Relaxed structures: Cr(110) on Ga2O3(100) (β-gallia structure)

The metal film is strained to fit the substrate, and the learned potential PET-MAD placed it. DFT then relaxed the substrate's upper half and the film's two nearest planes, with the rest of the film rigid.

The substrate's slab alone (32 Ga and 48 O atoms), relaxed in r2SCAN+rVV10:
80
Lattice="0 5.7942 0 -12.129 0 0 0 0 29.1465" pbc="T T F"
O -12.127 3.113 5.521
O -9.095 3.113 5.521
O -6.063 3.113 5.521
O -3.031 3.113 5.521
O -9.098 5.622 5.5
O -6.066 5.622 5.5
O -3.034 5.622 5.5
O -0.001 5.622 5.5
Ga -10.614 4.371 5.765
Ga -7.582 4.371 5.765
Ga -4.549 4.371 5.765
Ga -1.517 4.371 5.765
Ga -9.096 1.465 6.404
Ga -6.063 1.465 6.404
Ga -3.031 1.465 6.404
Ga 0.001 1.465 6.404
O -10.612 1.456 7.475
O -7.58 1.456 7.475
O -4.548 1.456 7.475
O -1.515 1.456 7.475
O -10.612 4.403 7.658
O -7.58 4.403 7.658
O -4.548 4.403 7.658
O -1.515 4.403 7.658
Ga -9.096 4.366 8.669
Ga -6.064 4.366 8.669
Ga -3.031 4.366 8.669
Ga 0.001 4.366 8.669
Ga -10.613 1.556 9.451
Ga -7.581 1.556 9.451
Ga -4.548 1.556 9.451
Ga -1.516 1.556 9.451
O -9.097 2.764 9.529
O -6.065 2.764 9.529
O -3.032 2.764 9.529
O 0 2.764 9.529
O -9.097 0.158 9.618
O -6.065 0.158 9.618
O -3.032 0.158 9.618
O 0 0.158 9.618
O -10.614 1.33 11.445
O -7.582 1.33 11.445
O -4.55 1.33 11.445
O -1.518 1.33 11.445
O -10.615 4.547 11.51
O -7.582 4.547 11.51
O -4.55 4.547 11.51
O -1.518 4.547 11.51
Ga -9.099 5.748 11.637
Ga -6.066 5.748 11.637
Ga -3.034 5.748 11.637
Ga -0.002 5.748 11.637
Ga -10.614 2.938 12.362
Ga -7.582 2.938 12.362
Ga -4.55 2.938 12.362
Ga -1.517 2.938 12.362
O -9.098 2.902 13.379
O -6.066 2.902 13.379
O -3.034 2.902 13.379
O -0.001 2.902 13.379
O -9.1 0.044 13.585
O -6.067 0.044 13.585
O -3.035 0.044 13.585
O -0.003 0.044 13.585
Ga -10.616 0.032 14.648
Ga -7.584 0.032 14.648
Ga -4.551 0.032 14.648
Ga -1.519 0.032 14.648
Ga -9.099 2.922 15.269
Ga -6.067 2.922 15.269
Ga -3.035 2.922 15.269
Ga -0.003 2.922 15.269
O -10.615 1.671 15.533
O -7.583 1.671 15.533
O -4.551 1.671 15.533
O -1.519 1.671 15.533
O -10.615 4.178 15.514
O -7.583 4.178 15.514
O -4.551 4.178 15.514
O -1.519 4.178 15.514

The strained film alone (48 Cr atoms), relaxed in r2SCAN+rVV10:
48
Lattice="0 5.7942 0 -12.129 0 0 0 0 29.1465" pbc="T T F"
Cr -8.76 1.09 17.784
Cr -4.717 1.09 17.784
Cr -0.674 1.09 17.784
Cr -10.781 2.539 17.784
Cr -6.738 2.539 17.784
Cr -2.695 2.539 17.784
Cr -8.76 3.987 17.784
Cr -4.717 3.987 17.784
Cr -0.674 3.987 17.784
Cr -10.781 5.436 17.784
Cr -6.738 5.436 17.784
Cr -2.695 5.436 17.784
Cr -10.782 1.092 19.885
Cr -6.739 1.092 19.885
Cr -2.696 1.092 19.885
Cr -8.76 2.54 19.885
Cr -4.717 2.54 19.885
Cr -0.674 2.54 19.885
Cr -10.782 3.989 19.885
Cr -6.739 3.989 19.885
Cr -2.696 3.989 19.885
Cr -8.76 5.437 19.885
Cr -4.717 5.437 19.885
Cr -0.674 5.437 19.885
Cr -8.76 1.092 21.993
Cr -4.717 1.092 21.993
Cr -0.674 1.092 21.993
Cr -10.782 2.54 21.993
Cr -6.739 2.54 21.993
Cr -2.696 2.54 21.993
Cr -8.76 3.989 21.993
Cr -4.717 3.989 21.993
Cr -0.674 3.989 21.993
Cr -10.782 5.438 21.993
Cr -6.739 5.438 21.993
Cr -2.696 5.438 21.993
Cr -10.782 1.092 24.075
Cr -6.739 1.092 24.075
Cr -2.696 1.092 24.075
Cr -8.76 2.54 24.075
Cr -4.717 2.54 24.075
Cr -0.674 2.54 24.075
Cr -10.782 3.989 24.075
Cr -6.739 3.989 24.075
Cr -2.696 3.989 24.075
Cr -8.76 5.438 24.075
Cr -4.717 5.438 24.075
Cr -0.674 5.438 24.075
